Relaxed crystal structures

Li4SeO5 (C2/c), relaxed in r2SCAN:
{"group": "C2/c", "cell": {"a": 8.691, "b": 5.725, "c": 7.797, "beta": 98.22}, "sites": [["Li", "8f", 0.1065, 0.1716, 0.4432], ["Li", "8f", 0.1982, 0.3353, 0.1464], ["Se", "4e", 0, 0.6714, 0.25], ["O", "4e", 0, 0.3712, 0.25], ["O", "8f", 0.0889, 0.1785, 0.9265], ["O", "8f", 0.1781, 0.3289, 0.6596]]}

LiSeCN (Pnma), relaxed in r2SCAN:
{"group": "Pnma", "cell": {"a": 12.843, "b": 3.832, "c": 5.445}, "sites": [["Li", "4c", 0.0907, 0.25, 0.0461], ["N", "4c", 0.9442, 0.25, 0.1931], ["C", "4c", 0.8932, 0.25, 0.3728], ["Se", "4c", 0.8145, 0.25, 0.641]]}

KLiSe (P4/nmm), relaxed in r2SCAN:
{"group": "P4/nmm", "origin": 2, "cell": {"a": 4.498, "c": 7.23}, "sites": [["Li", "2a", 0.75, 0.25, 0], ["K", "2c", 0.25, 0.25, 0.661], ["Se", "2c", 0.25, 0.25, 0.1924]]}

Li4B3N3Se2 (R32), relaxed in r2SCAN:
{"group": "R32", "cell": {"a": 4.303, "c": 31.092}, "sites": [["N", "3a", 0, 0, 0], ["N", "6c", 0, 0, 0.3382], ["B", "9d", 0.3333, 0, 0], ["Li", "6c", 0, 0, 0.4211], ["Li", "6c", 0, 0, 0.1397], ["Se", "6c", 0, 0, 0.2227]]}

Li4B3N3Se2 (R32), relaxed in r2SCAN:
{"group": "R32", "cell": {"a": 4.311, "c": 33.593}, "sites": [["B", "3a", 0, 0, 0], ["B", "6c", 0, 0, 0.3327], ["N", "9d", 0.3334, 0, 0], ["Li", "6c", 0, 0, 0.4291], ["Li", "6c", 0, 0, 0.1418], ["Se", "6c", 0, 0, 0.2187]]}

Li2C3Se (P-3m1), relaxed in r2SCAN:
{"group": "P-3m1", "cell": {"a": 4.245, "c": 11.342}, "sites": [["C", "6g", 0.3329, 0, 0], ["Li", "2c", 0, 0, 0.287], ["Se", "2d", "1/3", "2/3", 0.3452], ["Li", "2d", "1/3", "2/3", 0.5735]]}

Li2C3Se (R32), relaxed in r2SCAN:
{"group": "R32", "cell": {"a": 4.245, "c": 33.56}, "sites": [["C", "3a", 0, 0, 0], ["C", "6c", 0, 0, 0.3336], ["C", "9d", 0.3333, 0, 0], ["Li", "6c", 0, 0, 0.4278], ["Li", "6c", 0, 0, 0.1418], ["Se", "6c", 0, 0, 0.219]]}

Li2B3N3Se (P321), relaxed in r2SCAN:
{"group": "P321", "cell": {"a": 4.313, "c": 7.519}, "sites": [["N", "1a", 0, 0, 0], ["N", "2d", "1/3", "2/3", 0.0076], ["B", "3e", 0.332, 0, 0], ["Li", "2d", "1/3", "2/3", 0.4032], ["Se", "1b", 0, 0, 0.5]]}
